Relaxed structures from a DFT study of these cases:
- Ti in place of one Cu atom 1.0 Å below the Al-terminated θ-CuAl2(001) surface
- Ti in place of one Cu atom 3.5 Å below the Al-terminated θ-CuAl2(001) surface

They can include metastable forms, forms that only their symmetry keeps from distorting, and reference structures, such as a clean host or a free molecule. Many lattices were held, and may come from another functional. Learned potentials proposed many of the starting structures, and made any amorphous part.

A slab (48 Al, 19 Cu and 1 Ti atoms), relaxed in rev-vdW-DF2 with the first 24 atoms held:
68
Lattice="8.5418 0 0 0 8.5418 0 0 0 25.7" pbc="T T F"
Al 2.135 0.783 5.5
Al 5.054 2.135 5.5
Al 7.758 2.135 5.5
Al 2.135 3.488 5.5
Al 6.406 5.054 5.5
Al 0.783 6.406 5.5
Al 3.488 6.406 5.5
Al 6.406 7.758 5.5
Cu 0 0 6.717
Cu 4.271 0 6.717
Cu 0 4.271 6.717
Cu 4.271 4.271 6.717
Al 6.406 0.783 7.934
Al 0.783 2.135 7.934
Al 3.488 2.135 7.934
Al 6.406 3.488 7.934
Al 2.135 5.054 7.934
Al 5.054 6.406 7.934
Al 7.758 6.406 7.934
Al 2.135 7.758 7.934
Cu 0 0 9.15
Cu 4.271 0 9.15
Cu 0 4.271 9.15
Cu 4.271 4.271 9.15
Al 2.123 0.792 10.348
Al 7.773 2.132 10.344
Al 2.151 3.508 10.347
Al 0.771 6.406 10.343
Al 5.068 2.145 10.354
Al 6.413 5.045 10.355
Al 3.499 6.405 10.359
Al 6.395 7.765 10.377
Cu 4.247 0.017 11.575
Cu 0.005 4.263 11.575
Cu 4.305 4.279 11.56
Cu 8.534 8.532 11.558
Al 0.774 2.1 12.737
Al 3.509 2.17 12.74
Al 2.165 5.087 12.694
Al 6.38 0.798 12.789
Al 6.412 3.502 12.787
Al 5.067 6.429 12.764
Al 7.755 6.385 12.753
Al 2.102 7.747 12.775
Cu 4.217 0.043 13.995
Cu 0.03 4.231 14.021
Cu 4.334 4.329 14.02
Cu 8.463 8.504 13.977
Al 2.229 3.406 14.865
Al 3.481 6.448 15.132
Al 1.988 0.649 15.178
Al 7.687 2.08 15.185
Al 6.467 4.99 15.24
Al 0.734 6.379 15.188
Al 6.283 7.749 15.17
Al 4.959 2.2 15.254
Cu 4.085 0.179 16.496
Cu 8.394 8.41 16.451
Cu 4.135 4.326 16.607
Ti 0.353 4.071 16.678
Al 2.689 2.403 17.357
Al 6.366 3.334 17.487
Al 7.576 6.242 17.52
Al 4.885 6.56 17.564
Al 6.241 0.416 17.694
Al 2.196 5.718 17.669
Al 2.019 8.342 17.871
Al 0.057 1.774 17.985

A slab (48 Al, 19 Cu and 1 Ti atoms), relaxed in rev-vdW-DF2 with the first 24 atoms held:
68
Lattice="8.5418 0 0 0 8.5418 0 0 0 25.7" pbc="T T F"
Al 2.135 0.783 5.5
Al 5.054 2.135 5.5
Al 7.758 2.135 5.5
Al 2.135 3.488 5.5
Al 6.406 5.054 5.5
Al 0.783 6.406 5.5
Al 3.488 6.406 5.5
Al 6.406 7.758 5.5
Cu 0 0 6.717
Cu 4.271 0 6.717
Cu 0 4.271 6.717
Cu 4.271 4.271 6.717
Al 6.406 0.783 7.934
Al 0.783 2.135 7.934
Al 3.488 2.135 7.934
Al 6.406 3.488 7.934
Al 2.135 5.054 7.934
Al 5.054 6.406 7.934
Al 7.758 6.406 7.934
Al 2.135 7.758 7.934
Cu 0 0 9.15
Cu 4.271 0 9.15
Cu 0 4.271 9.15
Cu 4.271 4.271 9.15
Al 2.138 3.503 10.346
Al 6.407 5.044 10.341
Al 0.764 6.423 10.346
Al 3.479 6.395 10.348
Al 2.126 0.797 10.354
Al 5.047 2.125 10.378
Al 7.769 2.143 10.355
Al 6.409 7.77 10.36
Cu 8.535 0.036 11.561
Cu 0.009 4.278 11.574
Cu 4.281 4.265 11.559
Cu 4.255 8.52 11.576
Al 2.172 5.049 12.736
Al 7.725 6.438 12.693
Al 2.103 7.785 12.741
Al 6.385 0.798 12.763
Al 0.77 2.145 12.786
Al 3.473 2.11 12.792
Al 6.428 3.486 12.751
Al 5.068 6.374 12.775
Cu 8.487 0.069 14.021
Cu 4.309 4.193 13.978
Cu 0.04 4.307 14.02
Cu 4.232 8.491 13.997
Al 0.874 6.506 14.861
Al 6.37 7.758 15.136
Al 5.067 2.014 15.17
Al 7.827 2.203 15.239
Al 2.19 3.424 15.187
Al 6.432 5.008 15.185
Al 3.629 6.26 15.182
Al 2.074 0.696 15.259
Cu 4.403 4.125 16.453
Cu 4.093 8.356 16.499
Cu 8.486 8.412 16.609
Ti 0.2 4.636 16.675
Al 1.869 6.969 17.354
Al 0.931 2.106 17.493
Al 6.573 3.308 17.519
Al 6.25 0.623 17.568
Al 3.841 1.972 17.684
Al 7.089 6.474 17.672
Al 4.468 6.292 17.882
Al 2.494 4.338 17.984

A slab (48 Al, 19 Cu and 1 Ti atoms), relaxed in rev-vdW-DF2 with the first 24 atoms held:
68
Lattice="8.5418 0 0 0 8.5418 0 0 0 25.7" pbc="T T F"
Al 2.135 0.783 5.5
Al 5.054 2.135 5.5
Al 7.758 2.135 5.5
Al 2.135 3.488 5.5
Al 6.406 5.054 5.5
Al 0.783 6.406 5.5
Al 3.488 6.406 5.5
Al 6.406 7.758 5.5
Cu 0 0 6.717
Cu 4.271 0 6.717
Cu 0 4.271 6.717
Cu 4.271 4.271 6.717
Al 6.406 0.783 7.934
Al 0.783 2.135 7.934
Al 3.488 2.135 7.934
Al 6.406 3.488 7.934
Al 2.135 5.054 7.934
Al 5.054 6.406 7.934
Al 7.758 6.406 7.934
Al 2.135 7.758 7.934
Cu 0 0 9.15
Cu 4.271 0 9.15
Cu 0 4.271 9.15
Cu 4.271 4.271 9.15
Al 7.776 2.141 10.346
Al 0.773 6.418 10.346
Al 6.394 7.761 10.334
Al 2.119 0.776 10.353
Al 5.069 2.127 10.363
Al 2.142 3.47 10.352
Al 6.42 5.078 10.371
Al 3.46 6.405 10.351
Cu 8.516 0.02 11.625
Cu 0.03 4.282 11.558
Cu 4.296 4.262 11.555
Cu 4.221 8.531 11.553
Al 6.341 0.793 12.663
Al 6.479 3.502 12.736
Al 2.22 5.06 12.699
Al 4.992 6.398 12.71
Al 0.785 2.138 12.794
Al 3.523 2.162 12.75
Al 7.75 6.428 12.761
Al 2.066 7.809 12.799
Cu 4.246 0.039 13.977
Cu 4.401 4.216 14.015
Cu 0.108 4.324 13.951
Ti 8.371 0.068 14.328
Al 1.128 6.398 15.008
Al 2.234 0.932 15.058
Al 6.157 7.564 15.075
Al 5.328 2.081 15.191
Al 2.265 3.688 15.228
Al 6.506 4.903 15.233
Al 3.752 6.325 15.295
Al 8.17 2.431 15.475
Cu 0.147 4.615 16.498
Cu 4.401 0.087 16.562
Cu 4.418 4.14 16.622
Cu 0.682 0.626 17.005
Al 8.037 6.955 17.066
Al 6.747 0.823 17.22
Al 3.087 2.071 17.396
Al 2.417 7.511 17.503
Al 5.36 6.381 17.558
Al 6.571 3.605 17.691
Al 2.328 4.892 17.789
Al 0.522 2.807 18.17

A slab (48 Al, 19 Cu and 1 Ti atoms), relaxed in rev-vdW-DF2 with the first 24 atoms held:
68
Lattice="8.5418 0 0 0 8.5418 0 0 0 25.7" pbc="T T F"
Al 2.135 0.783 5.5
Al 5.054 2.135 5.5
Al 7.758 2.135 5.5
Al 2.135 3.488 5.5
Al 6.406 5.054 5.5
Al 0.783 6.406 5.5
Al 3.488 6.406 5.5
Al 6.406 7.758 5.5
Cu 0 0 6.717
Cu 4.271 0 6.717
Cu 0 4.271 6.717
Cu 4.271 4.271 6.717
Al 6.406 0.783 7.934
Al 0.783 2.135 7.934
Al 3.488 2.135 7.934
Al 6.406 3.488 7.934
Al 2.135 5.054 7.934
Al 5.054 6.406 7.934
Al 7.758 6.406 7.934
Al 2.135 7.758 7.934
Cu 0 0 9.15
Cu 4.271 0 9.15
Cu 0 4.271 9.15
Cu 4.271 4.271 9.15
Al 2.143 0.777 10.346
Al 7.765 2.142 10.347
Al 0.779 6.398 10.346
Al 6.399 7.764 10.347
Al 5.083 2.128 10.381
Al 2.128 3.458 10.381
Al 6.413 5.081 10.38
Al 3.46 6.413 10.38
Cu 4.273 0.001 11.576
Cu 0 4.268 11.576
Cu 4.27 4.269 11.558
Cu 0 8.539 11.586
Al 7.739 6.365 12.749
Al 2.176 7.742 12.748
Al 6.372 0.797 12.757
Al 3.544 2.139 12.759
Al 0.795 2.169 12.756
Al 6.4 3.545 12.76
Al 2.138 4.994 12.759
Al 4.993 6.401 12.76
Cu 4.269 4.27 14.019
Cu 8.539 4.268 14.036
Cu 4.269 8.54 14.035
Ti 0.005 8.531 14.083
Al 2.221 0.826 15.29
Al 5.002 2.143 15.265
Al 7.716 2.212 15.288
Al 2.146 3.538 15.267
Al 6.395 5 15.268
Al 0.827 6.312 15.293
Al 3.539 6.393 15.267
Al 6.32 7.713 15.287
Cu 4.272 4.267 16.545
Cu 8.54 4.266 16.582
Cu 0.001 8.537 16.619
Cu 4.27 8.538 16.578
Al 6.391 0.86 17.513
Al 0.87 2.146 17.515
Al 7.67 6.389 17.515
Al 2.15 7.669 17.515
Al 3.5 2.161 17.607
Al 6.378 3.489 17.603
Al 2.165 5.038 17.607
Al 5.039 6.375 17.608
